Relaxed crystal structures

YCoO3 (R-3c), no spin, relaxed in r2SCAN+U:
{"group": "R-3c", "cell": {"a": 5.328, "c": 12.392}, "sites": [["Y", "6a", 0, 0, 0.25], ["Co", "6b", 0, 0, 0], ["O", "18e", 0.4155, 0, 0.25]]}

YNiO3 (C2/m), relaxed in r2SCAN+U:
{"group": "C2/m", "cell": {"a": 9.199, "b": 5.226, "c": 5.344, "beta": 124.62}, "sites": [["Y", "4i", 0.2486, 0, 0.7316], ["Ni", "2a", 0, 0, 0], ["Ni", "2d", 0, 0.5, 0.5], ["O", "4i", 0.2576, 0, 0.1578], ["O", "8j", 0.0587, 0.2531, 0.3155]]}

YNi2ScO6 (R3), relaxed in r2SCAN+U:
{"group": "R3", "cell": {"a": 5.235, "c": 13.326}, "sites": [["Sc", "3a", 0, 0, 0.3], ["Y", "3a", 0, 0, 0.783], ["Ni", "3a", 0, 0, 0.0067], ["Ni", "3a", 0, 0, 0.5155], ["O", "9b", 0.6302, 0.0245, 0.255], ["O", "9b", 0.4152, 0.0077, 0.7475]]}

YNi2ScO6 (R3), relaxed in r2SCAN:
{"group": "R3", "cell": {"a": 5.227, "c": 13.223}, "sites": [["Sc", "3a", 0, 0, 0.3], ["Y", "3a", 0, 0, 0.7828], ["Ni", "3a", 0, 0, 0.008], ["Ni", "3a", 0, 0, 0.5161], ["O", "9b", 0.6265, 0.0215, 0.256], ["O", "9b", 0.417, 0.0091, 0.7491]]}

YNi2ScO6 (R3), relaxed in HSE06:
{"group": "R3", "cell": {"a": 5.207, "c": 13.468}, "sites": [["Sc", "3a", 0, 0, 0.3], ["Y", "3a", 0, 0, 0.7828], ["Ni", "3a", 0, 0, 0.0023], ["Ni", "3a", 0, 0, 0.5136], ["O", "9b", 0.6349, 0.0301, 0.252], ["O", "9b", 0.4107, 0.0027, 0.7424]]}
